Relaxed crystal structures

TiRhCu2 (I4/mmm), relaxed in r2SCAN:
{"group": "I4/mmm", "cell": {"a": 3.568, "c": 8.144}, "sites": [["Ti", "2a", 0, 0, 0], ["Rh", "2b", 0, 0, 0.5], ["Cu", "4d", 0, 0.5, 0.25]]}

Ti6WRh5 (Cmmm), relaxed in r2SCAN:
{"group": "Cmmm", "cell": {"a": 4.348, "b": 13.043, "c": 6.287}, "sites": [["Ti", "4k", 0, 0, 0.2483], ["Ti", "8n", 0, 0.3345, 0.2496], ["W", "2b", 0.5, 0, 0], ["Rh", "2c", 0.5, 0, 0.5], ["Rh", "4i", 0, 0.1699, 0], ["Rh", "4j", 0, 0.1669, 0.5]]}

Ti3WRh2 (P-3m1), relaxed in r2SCAN:
{"group": "P-3m1", "cell": {"a": 4.386, "c": 5.378}, "sites": [["W", "1a", 0, 0, 0], ["Rh", "2d", "1/3", "2/3", 0.3392], ["Ti", "1b", 0, 0, 0.5], ["Ti", "2d", "1/3", "2/3", 0.837]]}
